Relaxed structures from a DFT study of a Si dangling bond (backed by two N and one O) near the interface of Si4O5N2 on Si(001)

They can include metastable forms and reference structures, such as a clean host or a free molecule. Learned potentials proposed many of the starting structures, and made any amorphous part.

A reaction's end (H8N22O54Si154), relaxed in r2SCAN:
238
Lattice="11.5491 0 0 0 11.5491 0 -0.5436 -0.5228 28.8671" pbc="T T T"
O 10.914 7.294 0.163
O 3.306 11.325 0.323
O 0.398 11.352 0.298
Si 10.303 11.419 0.498
Si 9.3 3.844 0.567
O 5.151 6.025 0.59
Si 4.949 11.253 0.623
Si 2.198 3.559 0.653
Si 4.574 7.536 0.651
Si 5.197 3.284 0.824
Si 9.47 7.449 1.004
Si 2.274 7.588 1.013
Si 1.848 11.352 1.119
Si 9.563 1.79 1.809
O 5.556 8.072 1.837
Si 5.473 5.236 2.035
Si 1.794 5.526 2.02
Si 9.554 9.581 1.959
Si 5.487 1.458 2.134
Si 1.839 1.828 2.231
Si 9.379 5.516 2.227
Si 5.536 9.664 2.285
Si 1.819 9.423 2.376
Si 7.585 1.72 3.262
Si 11.354 1.859 3.41
Si 7.391 5.604 3.416
Si 11.404 5.558 3.426
Si 7.618 9.652 3.389
Si 3.65 5.56 3.504
Si 11.34 9.455 3.512
Si 3.698 1.724 3.629
Si 3.69 9.566 3.737
Si 7.497 3.649 4.734
Si 7.498 7.609 4.704
Si 7.583 -0.066 4.817
Si 11.355 7.498 4.811
Si 11.363 11.448 4.782
Si 3.699 3.686 4.914
Si 11.379 3.703 4.858
Si 3.698 7.513 4.872
Si 3.642 11.447 5.05
Si 9.407 7.532 6.136
Si 9.478 -0.106 6.192
Si 1.746 3.682 6.235
Si 5.644 3.671 6.215
Si 9.415 3.7 6.162
Si 1.735 7.533 6.185
Si 5.64 7.555 6.183
Si 5.658 11.426 6.22
Si 1.668 11.435 6.252
Si 9.419 5.629 7.54
Si 1.709 9.475 7.534
Si 9.444 9.478 7.51
Si 1.724 1.781 7.612
Si 5.626 1.766 7.593
Si 9.455 1.793 7.571
Si 1.745 5.628 7.577
Si 5.649 5.626 7.551
Si 5.617 9.481 7.551
Si 3.68 1.753 8.921
Si 7.537 1.76 8.944
Si 3.698 5.633 8.915
Si 7.533 5.63 8.949
Si 11.354 5.632 8.925
Si 3.649 9.496 8.87
Si 7.538 9.49 8.91
Si 11.358 9.485 8.903
Si 11.365 1.78 8.959
Si -0.174 -0.161 10.312
Si 3.66 -0.168 10.284
Si 7.524 -0.16 10.32
Si -0.174 3.697 10.295
Si 3.685 3.678 10.261
Si 7.522 3.682 10.277
Si -0.173 7.587 10.273
Si 3.661 7.597 10.254
Si 7.532 7.583 10.28
Si 9.438 3.645 11.619
Si 1.772 3.66 11.637
Si 5.598 3.686 11.631
Si 9.463 7.607 11.629
Si 5.583 7.661 11.61
Si 1.765 -0.17 11.688
Si 5.565 -0.159 11.663
Si 9.457 -0.154 11.683
Si 1.748 7.561 11.655
Si 9.482 5.615 12.843
Si 5.537 5.697 12.85
Si 5.563 1.759 13.019
Si 1.756 5.589 12.964
Si 1.748 1.757 13.06
Si 9.444 1.761 13.057
Si 1.804 9.463 13.081
Si 5.615 9.524 13.113
Si 9.45 9.495 13.076
Si 7.516 5.775 14.043
Si -0.213 5.441 14.251
Si 3.694 5.675 14.313
Si -0.183 1.71 14.442
Si 7.481 1.726 14.385
Si 3.674 1.814 14.44
Si -0.151 9.42 14.401
Si 3.713 9.46 14.53
Si 7.557 9.626 14.516
Si 7.329 3.86 15.289
Si -0.123 7.365 15.532
Si 7.53 7.549 15.59
Si -0.183 -0.236 15.812
Si 3.735 -0.1 15.821
Si -0.264 3.614 15.836
Si 3.612 3.809 15.752
Si 3.734 7.474 15.879
Si 7.622 -0.015 16.061
Si 9.068 3.859 16.752
Si 5.624 4.446 16.804
Si 9.487 7.085 16.778
Si 1.685 6.878 16.936
Si 1.747 0.172 17.031
H 1.729 1.671 17.044
Si 5.783 6.8 16.95
Si 1.7 4.37 17.07
Si 5.58 -0.044 17.317
N 9.287 5.428 17.415
Si 9.682 -0.04 17.48
O 8.305 2.758 17.784
O 1.368 7.843 18.236
O 5.36 10.108 18.216
N 5.651 1.341 18.437
O 6.043 3.951 18.352
N 9.773 7.633 18.418
O 10.242 1.117 18.536
O 6.301 6.983 18.502
O 9.476 10.234 18.466
Si 6.903 2.596 18.612
O 1.968 3.694 18.551
Si 9.701 6.005 18.95
Si 1.842 -0.057 19.368
Si 9.389 8.935 19.427
O 11.133 5.44 19.461
N 3.559 -0.107 19.623
O 3.411 8.665 19.573
Si 4.426 9.937 19.56
H 4.008 5.284 19.667
Si 1.801 8.373 19.695
Si 4.539 1.317 19.8
H 3.914 6.015 19.765
Si 7.142 7.063 19.887
Si 10.864 1.319 20.042
N 1.042 1.48 19.962
Si 1.916 3.032 20.035
N 7.802 8.666 20.02
O 7.405 2.318 20.116
N 8.486 5.921 20.127
N 1.181 9.989 20.061
N 3.481 2.523 20.575
O 1.348 7.103 20.688
O 7.557 -0.302 20.811
Si 0.442 5.698 20.822
O 10.371 9.022 20.77
O 5.412 9.701 20.82
O 10.596 -0.009 20.917
O 10.144 2.502 20.895
H 6.145 6.837 20.933
O 1.32 4.289 20.978
Si 7.017 9.743 21.076
Si 7.048 1.183 21.242
Si -0.106 10.193 21.188
N 5.368 1.158 21.352
Si 9.011 5.644 21.735
N 10.746 5.867 22.033
H 2.9 0.523 22.094
Si 3.878 1.613 22.08
O 8.62 4.155 22.229
Si 9.253 2.673 22.266
O 7.999 1.65 22.463
O 8.097 6.695 22.562
O 7.319 9.273 22.61
O 0.538 10.376 22.676
Si 7.23 7.818 23.323
O 5.641 7.431 23.369
O 10.182 2.452 23.56
O 3.947 2.053 23.651
H 1.254 4.729 23.738
Si 10.959 6.164 23.721
O 10.799 7.75 24.07
Si 1.009 10.896 24.167
H 7.074 4.383 24.338
N 0.861 5.466 24.31
O 3.227 8.097 24.337
O 2.518 -0.064 24.373
O 9.646 5.538 24.463
O 0.059 0.562 24.632
Si 4.707 7.517 24.689
Si 3.583 1.044 24.919
Si 10.489 1.677 24.942
N 7.835 7.752 24.925
N 0.878 9.49 25.129
N 7.108 4.956 25.17
Si 8.383 6.089 25.322
Si 10.905 8.76 25.343
O 4.918 0.277 25.422
O 4.599 6.032 25.374
O 9.789 9.923 25.428
Si 2.197 8.508 25.544
O 9.208 0.931 25.597
N 5.378 8.625 25.823
O 11.001 2.795 25.978
Si 1.349 5.554 25.965
Si 7.059 8.837 26.038
N 7.273 10.559 26.024
O 3.03 1.955 26.137
Si 5.732 5.149 26.167
O 1.81 7.082 26.217
Si 8.901 11.024 26.239
O 2.477 4.474 26.394
Si 5.934 -0.075 26.655
O 10.878 7.92 26.72
O 2.959 9.386 26.656
N 5.097 3.677 26.794
N 8.868 6.159 26.947
Si 3.403 3.292 27.015
N 0.005 5.262 27.009
Si 4.453 9.107 27.174
O 6.493 1.304 27.302
Si -0.394 3.623 27.35
O 6.292 6.04 27.417
Si 10.458 6.516 27.426
O 7.454 8.387 27.556
O 9.229 11.019 27.832
Si 6.081 2.758 27.927
N 5.101 10.544 27.881
Si 7.624 6.8 27.95
O 0.725 2.835 28.198
O 4.374 7.893 28.221
O 9.892 3.602 28.325
O 7.434 3.453 28.476
H 1.21 7.311 28.525
N 3.192 2.99 28.73

A reaction's end (H8N22O54Si154), relaxed in r2SCAN:
238
Lattice="11.5491 0 0 0 11.5491 0 -0.5436 -0.5228 28.8671" pbc="T T T"
O 10.903 7.3 0.159
O 3.296 11.332 0.32
O 0.388 11.358 0.295
Si 10.293 11.425 0.495
Si 2.187 3.565 0.649
Si 9.289 3.85 0.563
O 5.142 6.031 0.587
Si 4.564 7.542 0.648
Si 4.938 11.26 0.621
Si 5.186 3.29 0.82
Si 9.459 7.455 1
Si 2.263 7.594 1.008
Si 1.838 11.358 1.115
Si 9.552 1.796 1.806
O 5.545 8.079 1.835
Si 5.462 5.242 2.032
Si 1.783 5.533 2.017
Si 9.543 9.587 1.955
Si 5.477 1.464 2.13
Si 1.828 1.834 2.227
Si 9.369 5.522 2.223
Si 5.525 9.67 2.282
Si 1.809 9.429 2.372
Si 7.574 1.727 3.258
Si 11.344 1.865 3.406
Si 7.38 5.61 3.412
Si 11.393 5.565 3.423
Si 7.607 9.659 3.385
Si 3.639 5.567 3.5
Si 11.329 9.461 3.508
Si 3.688 1.73 3.626
Si 3.679 9.572 3.734
Si 7.486 3.655 4.73
Si 7.488 7.616 4.7
Si 7.573 -0.06 4.814
Si 11.345 7.505 4.807
Si 11.353 11.454 4.778
Si 3.688 3.692 4.91
Si 11.368 3.709 4.855
Si 3.688 7.519 4.869
Si 3.631 11.454 5.047
Si 9.396 7.538 6.132
Si 1.656 -0.108 6.249
Si 9.467 -0.1 6.189
Si 1.735 3.689 6.232
Si 5.633 3.678 6.212
Si 9.404 3.707 6.159
Si 1.724 7.54 6.182
Si 5.63 7.562 6.18
Si 5.647 11.433 6.217
Si 5.638 5.633 7.548
Si 9.408 5.636 7.537
Si 1.698 9.481 7.531
Si 5.607 9.488 7.548
Si 9.434 9.485 7.506
Si 1.713 1.788 7.609
Si 5.615 1.773 7.59
Si 9.444 1.799 7.567
Si 1.734 5.635 7.574
Si 3.669 1.76 8.918
Si 7.526 1.767 8.94
Si 3.687 5.64 8.912
Si 7.523 5.637 8.946
Si 11.344 5.639 8.922
Si 3.638 9.503 8.867
Si 7.527 9.497 8.906
Si 11.346 9.492 8.9
Si 11.354 1.787 8.956
Si -0.185 -0.154 10.309
Si 3.649 -0.161 10.28
Si 7.514 -0.152 10.317
Si -0.185 3.704 10.292
Si 3.675 3.685 10.258
Si 7.511 3.689 10.274
Si -0.184 7.594 10.27
Si 3.65 7.604 10.25
Si 7.521 7.59 10.277
Si 1.761 3.667 11.633
Si 5.587 3.694 11.627
Si 9.426 3.653 11.616
Si 9.452 7.614 11.626
Si 5.573 7.668 11.607
Si 1.753 -0.163 11.684
Si 5.554 -0.152 11.66
Si 9.446 -0.147 11.68
Si 1.738 7.568 11.652
Si 9.47 5.622 12.841
Si 5.527 5.704 12.847
Si 5.553 1.766 13.015
Si 1.745 5.596 12.961
Si 1.736 1.764 13.057
Si 9.433 1.769 13.054
Si 1.794 9.47 13.077
Si 5.605 9.531 13.109
Si 9.438 9.502 13.073
Si 7.505 5.783 14.042
Si -0.225 5.446 14.248
Si 3.683 5.682 14.309
Si -0.194 1.717 14.439
Si 7.47 1.733 14.381
Si 3.663 1.82 14.437
Si -0.162 9.428 14.397
Si 3.703 9.468 14.527
Si 7.546 9.633 14.514
Si 7.317 3.867 15.287
Si -0.136 7.372 15.527
Si 7.518 7.557 15.591
Si 3.6 3.816 15.747
Si -0.193 -0.229 15.808
Si 3.725 -0.093 15.818
Si -0.276 3.621 15.835
Si 3.722 7.482 15.874
Si 7.611 -0.007 16.058
Si 9.055 3.865 16.75
Si 5.611 4.453 16.801
Si 9.476 7.091 16.776
Si 5.769 6.806 16.949
Si 1.672 6.888 16.929
Si 1.737 0.18 17.028
H 1.72 1.679 17.042
Si 1.69 4.379 17.066
Si 5.57 -0.036 17.314
N 9.274 5.435 17.413
Si 9.672 -0.033 17.476
O 8.291 2.767 17.784
O 1.357 7.853 18.23
O 5.352 10.114 18.211
O 6.028 3.96 18.349
N 5.641 1.347 18.436
N 9.763 7.639 18.416
O 10.232 1.125 18.532
O 6.271 6.981 18.508
O 9.468 10.24 18.461
Si 6.889 2.606 18.611
O 1.969 3.715 18.551
Si 9.688 6.011 18.948
Si 1.833 -0.051 19.364
Si 9.378 8.942 19.422
O 11.119 5.444 19.459
N 3.549 -0.102 19.619
O 3.404 8.669 19.565
Si 4.417 9.941 19.555
Si 1.794 8.378 19.69
Si 4.529 1.322 19.798
Si 7.125 7.07 19.886
Si 10.856 1.327 20.036
N 1.034 1.49 19.953
Si 1.911 3.042 20.03
N 7.789 8.673 20.012
O 7.389 2.331 20.118
N 8.47 5.929 20.124
N 1.174 9.994 20.058
N 3.472 2.527 20.571
O 1.344 7.104 20.679
O 7.548 -0.295 20.806
Si 0.432 5.704 20.818
O 10.36 9.029 20.766
O 5.402 9.709 20.816
O 10.59 -0.002 20.911
O 10.134 2.507 20.89
H 6.131 6.854 20.937
O 1.312 4.297 20.975
Si 7.007 9.75 21.07
Si 7.037 1.19 21.24
Si -0.115 10.199 21.184
N 5.356 1.163 21.352
Si 9.001 5.652 21.731
N 10.736 5.877 22.028
H 2.887 0.534 22.092
Si 3.868 1.622 22.079
H 5.734 4.247 22.059
O 8.617 4.161 22.225
Si 9.245 2.678 22.261
O 7.99 1.657 22.46
H 5.351 4.741 22.461
O 8.085 6.7 22.56
O 7.311 9.279 22.604
O 0.527 10.381 22.673
Si 7.22 7.826 23.319
O 5.63 7.441 23.366
O 10.174 2.456 23.556
O 3.935 2.058 23.65
H 1.228 4.721 23.741
Si 10.948 6.172 23.717
O 10.79 7.758 24.067
Si 0.999 10.901 24.163
H 7.055 4.404 24.324
N 0.85 5.472 24.305
O 3.217 8.104 24.334
O 2.508 -0.06 24.37
O 9.636 5.546 24.459
O 0.05 0.568 24.629
Si 4.697 7.526 24.687
Si 3.572 1.049 24.917
Si 10.48 1.682 24.938
N 7.825 7.76 24.921
N 0.868 9.496 25.127
N 7.099 4.961 25.167
Si 8.373 6.096 25.317
Si 10.895 8.767 25.34
O 4.907 0.282 25.419
O 4.59 6.038 25.367
O 9.779 9.929 25.426
Si 2.186 8.514 25.542
O 9.199 0.937 25.594
N 5.368 8.631 25.821
O 10.992 2.802 25.973
Si 1.338 5.559 25.961
Si 7.05 8.843 26.035
N 7.263 10.566 26.021
O 3.019 1.959 26.136
Si 5.722 5.155 26.163
O 1.8 7.087 26.212
Si 8.891 11.031 26.236
O 2.466 4.479 26.389
Si 5.923 -0.069 26.652
O 10.868 7.926 26.717
O 2.948 9.391 26.654
N 5.086 3.683 26.789
N 8.858 6.165 26.943
Si 3.392 3.297 27.011
N -0.005 5.268 27.006
Si 4.443 9.114 27.172
O 6.483 1.31 27.299
Si -0.404 3.628 27.346
O 6.281 6.046 27.413
Si 10.447 6.522 27.422
O 7.444 8.393 27.553
O 9.219 11.026 27.829
Si 6.07 2.765 27.923
Si 7.614 6.806 27.946
N 5.091 10.551 27.879
O 0.714 2.841 28.195
O 4.366 7.899 28.218
O 9.88 3.606 28.318
O 7.422 3.46 28.473
H 1.199 7.317 28.521
N 3.181 2.997 28.726

A reaction's end (H8N22O54Si154), relaxed in HSE06:
238
Lattice="11.5491 0 0 0 11.5491 0 -0.5436 -0.5228 28.8671" pbc="T T T"
O 10.915 7.283 0.155
O 3.3 11.32 0.337
O 0.392 11.354 0.32
Si 10.3 11.418 0.515
Si 9.301 3.832 0.566
O 5.151 6.032 0.607
Si 4.941 11.25 0.626
Si 2.197 3.566 0.658
Si 4.573 7.54 0.671
Si 5.182 3.292 0.825
Si 9.475 7.445 0.994
Si 2.274 7.585 1.034
Si 1.845 11.352 1.131
Si 9.566 1.789 1.823
O 5.554 8.076 1.854
Si 5.467 5.239 2.045
Si 1.799 5.523 2.038
Si 9.557 9.575 1.966
Si 5.481 1.462 2.131
Si 1.844 1.831 2.236
Si 9.382 5.513 2.222
Si 5.533 9.667 2.294
Si 1.817 9.424 2.388
Si 7.582 1.72 3.262
Si 11.359 1.861 3.417
Si 7.394 5.601 3.417
Si 11.403 5.557 3.431
Si 7.619 9.651 3.391
Si 3.651 5.563 3.517
Si 11.338 9.454 3.521
Si 3.701 1.725 3.634
Si 3.689 9.569 3.745
Si 7.498 3.647 4.734
Si 7.5 7.608 4.703
Si 7.584 -0.066 4.817
Si 11.355 7.496 4.815
Si 11.364 11.449 4.784
Si 3.703 3.686 4.92
Si 11.379 3.704 4.864
Si 3.699 7.516 4.879
Si 3.643 11.451 5.056
Si 9.407 7.532 6.136
Si 9.478 -0.104 6.191
Si 1.748 3.684 6.237
Si 5.647 3.672 6.218
Si 9.414 3.7 6.163
Si 1.735 7.534 6.188
Si 5.644 7.557 6.184
Si 5.661 11.427 6.22
Si 1.667 -0.113 6.254
Si 9.419 5.629 7.539
Si 1.709 9.476 7.533
Si 5.62 9.483 7.55
Si 9.445 9.48 7.506
Si 1.724 1.782 7.612
Si 5.629 1.766 7.593
Si 9.456 1.794 7.57
Si 1.746 5.629 7.577
Si 5.651 5.628 7.551
Si 3.681 1.754 8.917
Si 7.539 1.76 8.942
Si 3.7 5.636 8.912
Si 7.535 5.633 8.947
Si 11.355 5.634 8.922
Si 3.65 9.498 8.866
Si 7.541 9.492 8.907
Si 11.358 9.488 8.9
Si 11.366 1.782 8.957
Si 3.662 7.6 10.248
Si -0.173 -0.159 10.308
Si 3.662 -0.166 10.279
Si 7.527 -0.158 10.317
Si -0.173 3.699 10.29
Si 3.687 3.68 10.254
Si 7.524 3.684 10.271
Si -0.172 7.59 10.267
Si 7.534 7.586 10.276
Si 9.439 3.648 11.611
Si 1.774 3.664 11.628
Si 5.6 3.686 11.621
Si 1.749 7.565 11.647
Si 9.465 7.612 11.623
Si 5.584 7.665 11.602
Si 1.766 -0.168 11.682
Si 5.567 -0.158 11.657
Si 9.459 -0.152 11.679
Si 9.485 5.619 12.832
Si 5.538 5.698 12.834
Si 5.566 1.762 13.009
Si 9.445 1.766 13.048
Si 1.759 5.593 12.954
Si 1.749 1.762 13.05
Si 1.805 9.465 13.074
Si 5.617 9.526 13.105
Si 9.45 9.498 13.07
Si 7.516 5.779 14.025
Si -0.21 5.445 14.239
Si 3.699 5.676 14.297
Si -0.181 1.718 14.43
Si 7.482 1.728 14.373
Si 3.676 1.816 14.427
Si -0.151 9.424 14.394
Si 3.714 9.46 14.52
Si 7.557 9.629 14.509
Si 7.331 3.866 15.272
Si -0.121 7.366 15.523
Si 7.532 7.545 15.574
Si 3.613 3.813 15.734
Si -0.183 -0.226 15.797
Si 3.732 -0.097 15.806
Si -0.264 3.623 15.823
Si 3.743 7.47 15.861
Si 7.619 -0.01 16.05
Si 9.065 3.864 16.739
Si 5.625 4.449 16.783
Si 9.486 7.078 16.764
Si 5.79 6.799 16.941
Si 1.694 6.877 16.915
Si 1.746 0.192 17.012
H 1.73 1.692 17.007
Si 1.704 4.373 17.053
Si 5.571 -0.035 17.305
N 9.29 5.429 17.41
Si 9.682 -0.032 17.466
O 8.293 2.758 17.756
O 1.394 7.838 18.219
O 5.352 10.119 18.202
O 6.035 3.947 18.326
N 5.642 1.347 18.42
N 9.761 7.638 18.398
O 9.481 10.235 18.437
O 10.237 1.117 18.53
O 1.972 3.708 18.537
O 6.302 6.983 18.493
Si 6.896 2.597 18.59
Si 9.697 6.016 18.942
Si 1.843 -0.047 19.348
Si 9.391 8.945 19.405
O 11.126 5.458 19.459
Si 4.425 9.948 19.548
N 3.556 -0.098 19.606
O 3.418 8.674 19.568
Si 1.811 8.376 19.677
Si 4.534 1.325 19.784
N 1.041 1.489 19.938
Si 7.148 7.082 19.875
Si 10.866 1.317 20.031
Si 1.913 3.042 20.018
N 7.806 8.684 20.003
N 1.19 9.993 20.036
O 7.401 2.315 20.091
N 8.487 5.941 20.123
H 4.16 5.209 20.202
H 3.988 5.918 20.346
N 3.473 2.524 20.562
O 1.353 7.109 20.67
O 10.383 9.028 20.738
O 7.555 -0.295 20.822
Si 0.441 5.71 20.811
O 5.415 9.716 20.802
O 10.614 -0.013 20.902
O 10.145 2.484 20.901
H 6.156 6.873 20.929
O 1.311 4.296 20.959
Si 7.016 9.749 21.067
Si 7.041 1.194 21.226
Si -0.092 10.191 21.168
N 5.362 1.171 21.33
Si 9.015 5.656 21.728
N 10.749 5.887 22.027
H 2.9 0.518 22.079
Si 3.874 1.612 22.064
O 8.64 4.161 22.21
Si 9.249 2.672 22.262
O 7.979 1.673 22.449
O 8.087 6.691 22.559
O 7.308 9.264 22.596
O 0.55 10.364 22.658
Si 7.217 7.815 23.314
O 5.631 7.433 23.368
O 3.951 2.042 23.635
O 10.155 2.439 23.57
H 1.253 4.744 23.724
Si 10.953 6.172 23.717
O 10.793 7.752 24.08
Si 1.007 10.888 24.15
H 7.075 4.38 24.342
N 0.849 5.463 24.306
O 3.227 8.086 24.342
O 2.507 -0.053 24.36
O 9.636 5.546 24.447
O 0.042 0.544 24.606
Si 4.707 7.513 24.694
Si 3.582 1.044 24.907
Si 10.483 1.66 24.942
N 7.82 7.754 24.918
N 0.881 9.485 25.119
N 7.11 4.956 25.17
Si 8.379 6.096 25.31
O 4.906 0.264 25.418
O 4.61 6.03 25.377
Si 10.908 8.757 25.352
Si 2.194 8.495 25.543
O 9.786 9.908 25.462
O 9.213 0.913 25.613
N 5.371 8.621 25.83
O 11.012 2.767 25.981
Si 1.341 5.544 25.958
Si 7.051 8.835 26.038
N 7.267 10.556 26.035
O 3.043 1.961 26.124
Si 5.739 5.149 26.171
O 1.805 7.07 26.21
Si 8.897 11.014 26.262
O 2.472 4.469 26.384
Si 5.918 -0.082 26.655
O 10.898 7.91 26.723
O 2.952 9.366 26.66
N 5.098 3.681 26.799
N 8.873 6.17 26.932
Si 3.403 3.295 27.009
N -0.003 5.247 26.999
Si 4.446 9.099 27.182
O 6.463 1.299 27.302
Si -0.402 3.609 27.345
O 6.303 6.032 27.422
Si 10.461 6.509 27.419
O 7.451 8.382 27.55
Si 6.068 2.753 27.932
Si 7.633 6.8 27.94
N 5.087 10.539 27.884
O 9.219 11.015 27.854
O 0.708 2.843 28.22
O 4.37 7.899 28.242
O 9.871 3.584 28.302
O 7.421 3.424 28.5
H 1.215 7.289 28.543
N 3.184 2.998 28.723

A reaction's end (H8N22O54Si154), relaxed in HSE06:
238
Lattice="11.5491 0 0 0 11.5491 0 -0.5436 -0.5228 28.8671" pbc="T T T"
O 10.911 7.286 0.153
O 3.297 11.324 0.337
O 0.388 11.357 0.319
Si 10.297 11.422 0.515
Si 9.297 3.836 0.565
O 5.147 6.037 0.606
Si 4.937 11.255 0.628
Si 2.193 3.57 0.656
Si 4.569 7.544 0.671
Si 5.178 3.296 0.823
Si 9.471 7.449 0.993
Si 2.27 7.588 1.034
Si 1.841 11.356 1.131
Si 9.562 1.793 1.823
O 5.549 8.08 1.855
Si 5.463 5.243 2.044
Si 1.795 5.527 2.038
Si 9.553 9.578 1.965
Si 5.477 1.467 2.131
Si 1.839 1.835 2.235
Si 9.378 5.517 2.221
Si 5.529 9.671 2.294
Si 1.813 9.428 2.388
Si 7.578 1.724 3.261
Si 11.354 1.865 3.416
Si 7.39 5.604 3.416
Si 11.399 5.561 3.43
Si 7.616 9.655 3.39
Si 3.647 5.566 3.516
Si 11.334 9.458 3.521
Si 3.696 1.73 3.634
Si 3.685 9.573 3.745
Si 7.494 3.651 4.734
Si 7.496 7.612 4.702
Si 7.58 -0.062 4.816
Si 11.351 7.5 4.814
Si 11.36 11.453 4.783
Si 3.698 3.69 4.919
Si 11.375 3.707 4.863
Si 3.695 7.519 4.878
Si 3.638 11.455 5.055
Si 9.402 7.535 6.135
Si 9.474 -0.1 6.19
Si 1.744 3.688 6.237
Si 5.643 3.676 6.216
Si 9.41 3.703 6.162
Si 1.731 7.538 6.187
Si 5.64 7.56 6.183
Si 5.657 11.431 6.219
Si 1.663 -0.109 6.253
Si 5.647 5.631 7.55
Si 9.415 5.633 7.538
Si 1.705 9.48 7.532
Si 5.616 9.487 7.548
Si 9.441 9.483 7.505
Si 1.72 1.786 7.611
Si 5.625 1.77 7.592
Si 9.451 1.797 7.569
Si 1.742 5.633 7.577
Si 3.677 1.758 8.916
Si 7.534 1.764 8.941
Si 3.696 5.639 8.911
Si 7.531 5.636 8.946
Si 11.35 5.637 8.921
Si 3.646 9.502 8.865
Si 7.536 9.496 8.905
Si 11.354 9.492 8.898
Si 11.361 1.785 8.956
Si 3.657 7.604 10.247
Si -0.177 -0.156 10.307
Si 3.657 -0.163 10.278
Si 7.523 -0.155 10.316
Si -0.177 3.703 10.289
Si 3.683 3.683 10.253
Si 7.52 3.688 10.27
Si -0.177 7.594 10.265
Si 7.53 7.59 10.275
Si 1.77 3.667 11.627
Si 5.596 3.69 11.62
Si 9.435 3.652 11.61
Si 1.744 7.568 11.646
Si 9.461 7.616 11.622
Si 5.58 7.669 11.601
Si 1.761 -0.164 11.681
Si 5.563 -0.155 11.656
Si 9.454 -0.148 11.677
Si 9.48 5.622 12.831
Si 5.534 5.701 12.833
Si 1.744 1.765 13.049
Si 5.561 1.765 13.008
Si 9.441 1.769 13.047
Si 1.754 5.596 12.952
Si 1.8 9.469 13.072
Si 5.613 9.529 13.104
Si 9.446 9.502 13.069
Si 7.512 5.783 14.024
Si -0.215 5.448 14.238
Si 3.694 5.679 14.295
Si -0.185 1.721 14.43
Si 7.478 1.731 14.372
Si 3.671 1.819 14.426
Si -0.155 9.428 14.393
Si 3.71 9.464 14.518
Si 7.553 9.633 14.508
Si 7.327 3.869 15.271
Si -0.127 7.37 15.521
Si 7.528 7.549 15.573
Si 3.609 3.816 15.731
Si -0.188 -0.223 15.797
Si 3.728 -0.094 15.805
Si -0.268 3.626 15.822
Si 3.737 7.474 15.858
Si 7.614 -0.005 16.049
Si 9.06 3.868 16.738
Si 5.62 4.452 16.781
Si 9.481 7.082 16.763
Si 5.784 6.802 16.937
Si 1.689 6.88 16.913
Si 1.742 0.195 17.011
H 1.726 1.695 17.006
Si 1.701 4.377 17.05
Si 5.568 -0.031 17.304
N 9.284 5.433 17.409
Si 9.676 -0.03 17.465
O 8.288 2.762 17.756
O 1.39 7.84 18.218
O 5.35 10.124 18.201
O 6.03 3.953 18.325
N 5.637 1.352 18.418
N 9.755 7.641 18.398
O 9.472 10.238 18.437
O 10.232 1.119 18.529
O 1.973 3.716 18.536
O 6.291 6.984 18.491
Si 6.891 2.602 18.589
Si 9.69 6.02 18.942
Si 1.839 -0.044 19.347
Si 9.383 8.947 19.405
O 11.12 5.461 19.458
Si 4.422 9.952 19.546
N 3.553 -0.094 19.603
O 3.416 8.677 19.563
Si 1.811 8.378 19.676
Si 4.53 1.329 19.782
N 1.038 1.494 19.935
Si 7.137 7.082 19.874
Si 10.863 1.321 20.029
Si 1.912 3.046 20.015
N 7.798 8.684 20.003
N 1.188 9.995 20.036
O 7.396 2.319 20.09
N 8.479 5.944 20.122
N 3.469 2.526 20.559
O 1.353 7.11 20.668
O 10.376 9.032 20.737
O 7.551 -0.292 20.819
Si 0.438 5.715 20.809
O 5.41 9.72 20.802
O 10.613 -0.009 20.9
O 10.142 2.488 20.899
H 6.138 6.87 20.921
O 1.315 4.305 20.955
Si 7.011 9.753 21.065
Si 7.037 1.198 21.224
Si -0.096 10.193 21.166
N 5.357 1.174 21.328
Si 9.009 5.66 21.727
H 4.699 4.634 21.777
N 10.745 5.892 22.025
H 2.896 0.52 22.076
Si 3.87 1.614 22.063
O 8.638 4.165 22.209
Si 9.246 2.676 22.26
H 4.912 5.078 22.337
O 7.976 1.675 22.446
O 8.08 6.695 22.558
O 7.306 9.27 22.595
O 0.545 10.366 22.657
Si 7.215 7.822 23.315
O 5.627 7.443 23.37
O 3.946 2.041 23.635
O 10.152 2.443 23.568
H 1.265 4.766 23.715
Si 10.949 6.176 23.715
O 10.787 7.757 24.078
Si 1.003 10.89 24.149
H 7.071 4.383 24.342
N 0.844 5.469 24.305
O 3.223 8.092 24.344
O 2.502 -0.052 24.36
O 9.632 5.551 24.446
O 0.038 0.546 24.605
Si 4.703 7.521 24.696
Si 3.578 1.045 24.907
Si 10.48 1.663 24.94
N 7.816 7.759 24.918
N 0.876 9.488 25.119
N 7.105 4.961 25.167
Si 8.374 6.101 25.309
O 4.901 0.266 25.419
O 4.606 6.036 25.375
Si 10.903 8.76 25.351
Si 2.189 8.5 25.545
O 9.781 9.912 25.462
O 9.209 0.917 25.612
N 5.367 8.627 25.832
O 11.008 2.77 25.979
Si 1.338 5.549 25.957
Si 7.048 8.84 26.039
N 7.263 10.56 26.036
O 3.04 1.964 26.123
Si 5.735 5.153 26.169
O 1.802 7.074 26.212
Si 8.893 11.019 26.261
O 2.468 4.473 26.382
Si 5.914 -0.078 26.655
O 10.893 7.913 26.721
O 2.947 9.37 26.662
N 5.093 3.686 26.797
N 8.868 6.172 26.931
Si 3.399 3.298 27.007
N -0.007 5.251 26.997
Si 4.441 9.105 27.183
O 6.459 1.304 27.301
Si -0.406 3.612 27.343
O 6.298 6.036 27.42
Si 10.457 6.512 27.418
O 7.448 8.386 27.551
Si 6.063 2.758 27.931
Si 7.629 6.803 27.94
N 5.084 10.544 27.885
O 9.216 11.02 27.853
O 0.704 2.847 28.218
O 4.367 7.904 28.243
O 9.867 3.588 28.299
O 7.417 3.429 28.498
H 1.21 7.293 28.543
N 3.179 3.002 28.722
